Relaxed structures: Fm-3m Al(111) on R-3m RbTbSe2(0001)

9 cells of Al(111) on 4 of RbTbSe2(0001), with [01-1] along [1-210]; the film is strained by −0.1% and −0.1% in the plane and +0.2% along its normal. The learned potential PET-MAD placed the film on the substrate, for up to three pairs of terminations. DFT then relaxed up to 6 Å on each side of the interface, with the rest of the substrate held and the rest of the film rigid, and the same atoms of each slab alone.

The interface (Al54Rb12Se24Tb12), relaxed in r2SCAN+rVV10:
102
Lattice="-8.4301 0 0 4.2151 -7.3007 0 0 0 51.2" pbc="T T F"
Rb -2.127 -3.666 6.508
Rb -4.235 -0.016 6.508
Se -4.225 -4.873 8.622
Se 0.007 -4.864 8.612
Se -6.332 -1.223 8.622
Se -2.101 -1.214 8.612
Tb -2.128 -6.096 10.174
Tb 2.121 -6.079 10.16
Tb -4.236 -2.446 10.174
Tb 0.014 -2.428 10.16
Se -2.107 -3.65 11.731
Se 2.108 -3.65 11.731
Se -4.215 0 11.731
Se 0 0 11.731
Rb -4.215 -4.867 14.116
Rb 0 -4.867 14.116
Rb -6.323 -1.217 14.116
Rb -2.107 -1.217 14.116
Se -2.108 -6.084 16.501
Se 2.107 -6.084 16.501
Se -4.215 -2.434 16.501
Se 0 -2.434 16.501
Tb -2.107 -3.65 18.066
Tb 2.108 -3.65 18.066
Tb -4.215 0 18.066
Tb 0 0 18.066
Se -4.215 -4.867 19.631
Se 0 -4.867 19.631
Se -6.323 -1.217 19.631
Se -2.107 -1.217 19.631
Rb -2.108 -6.084 22.016
Rb 2.107 -6.084 22.016
Rb -4.215 -2.434 22.016
Rb 0 -2.434 22.016
Se -4.205 -7.294 24.378
Se -2.113 -3.656 24.385
Se -6.312 -3.644 24.379
Se -4.219 -0.004 24.384
Tb -4.234 -4.875 25.975
Tb 0.017 -4.856 25.955
Tb -6.34 -1.223 25.972
Tb -2.09 -1.206 25.954
Se -2.115 -6.081 27.501
Se 2.108 -6.082 27.5
Se -4.221 -2.433 27.5
Se 0.004 -2.429 27.496
Rb -2.094 -3.633 29.671
Rb -4.222 0.001 29.671
Al -5.124 -5.568 33.133
Al -6.529 -3.135 33.146
Al -7.934 -0.701 33.142
Al -2.312 -5.57 33.166
Al 0.498 -5.563 33.174
Al -3.722 -3.132 33.18
Al -0.901 -3.129 33.204
Al -5.131 -0.706 33.213
Al -2.313 -0.702 33.166
Al -3.742 -6.367 35.504
Al -0.929 -6.363 35.518
Al 1.884 -6.367 35.508
Al -5.146 -3.936 35.506
Al -2.334 -3.934 35.518
Al 0.48 -3.934 35.515
Al -6.555 -1.502 35.514
Al -3.735 -1.5 35.52
Al -0.928 -1.496 35.513
Al -2.374 -7.155 37.806
Al 0.436 -7.155 37.806
Al 3.246 -7.155 37.806
Al -3.779 -4.721 37.806
Al -0.969 -4.721 37.806
Al 1.841 -4.721 37.806
Al -5.184 -2.288 37.806
Al -2.374 -2.288 37.806
Al 0.436 -2.288 37.806
Al -5.184 -5.533 40.108
Al -2.374 -5.533 40.108
Al 0.436 -5.533 40.108
Al -6.589 -3.099 40.108
Al -3.779 -3.099 40.108
Al -0.969 -3.099 40.108
Al -7.994 -0.665 40.108
Al -5.184 -0.665 40.108
Al -2.374 -0.665 40.108
Al -3.777 -6.342 42.406
Al -0.967 -6.342 42.406
Al 1.843 -6.342 42.406
Al -5.182 -3.908 42.406
Al -2.372 -3.908 42.406
Al 0.438 -3.908 42.406
Al -6.587 -1.474 42.406
Al -3.777 -1.474 42.406
Al -0.967 -1.474 42.406
Al -2.375 -7.152 44.726
Al 0.435 -7.152 44.726
Al 3.245 -7.152 44.726
Al -3.78 -4.719 44.726
Al -0.97 -4.719 44.726
Al 1.84 -4.719 44.726
Al -5.185 -2.285 44.726
Al -2.375 -2.285 44.726
Al 0.435 -2.285 44.726

The strained slab of Fm-3m Al(111) alone (Al54), relaxed in r2SCAN+rVV10:
54
Lattice="-8.4301 0 0 4.2151 -7.3007 0 0 0 25.6" pbc="T T F"
Al -5.103 -5.577 7.003
Al -2.293 -5.577 7.003
Al 0.517 -5.577 7.003
Al -6.508 -3.144 7.003
Al -3.698 -3.144 7.003
Al -0.888 -3.144 7.003
Al -7.913 -0.71 7.003
Al -5.103 -0.71 7.003
Al -2.293 -0.71 7.003
Al -3.708 -6.383 9.352
Al -0.898 -6.383 9.352
Al 1.912 -6.383 9.352
Al -5.113 -3.95 9.352
Al -2.303 -3.95 9.352
Al 0.507 -3.95 9.352
Al -6.518 -1.516 9.352
Al -3.708 -1.516 9.352
Al -0.898 -1.516 9.352
Al -2.324 -7.183 11.649
Al 0.486 -7.183 11.649
Al 3.296 -7.183 11.649
Al -3.729 -4.75 11.649
Al -0.919 -4.75 11.649
Al 1.891 -4.75 11.649
Al -5.134 -2.316 11.649
Al -2.324 -2.316 11.649
Al 0.486 -2.316 11.649
Al -5.134 -5.561 13.951
Al -2.324 -5.561 13.951
Al 0.486 -5.561 13.951
Al -6.539 -3.127 13.951
Al -3.729 -3.127 13.951
Al -0.919 -3.127 13.951
Al -7.944 -0.694 13.951
Al -5.134 -0.694 13.951
Al -2.324 -0.694 13.951
Al -3.727 -6.37 16.249
Al -0.916 -6.37 16.249
Al 1.894 -6.37 16.249
Al -5.132 -3.936 16.249
Al -2.322 -3.936 16.249
Al 0.489 -3.936 16.249
Al -6.537 -1.503 16.249
Al -3.727 -1.503 16.249
Al -0.916 -1.503 16.249
Al -2.325 -7.181 18.57
Al 0.485 -7.181 18.57
Al 3.295 -7.181 18.57
Al -3.73 -4.747 18.57
Al -0.92 -4.747 18.57
Al 1.89 -4.747 18.57
Al -5.135 -2.313 18.57
Al -2.325 -2.313 18.57
Al 0.485 -2.313 18.57
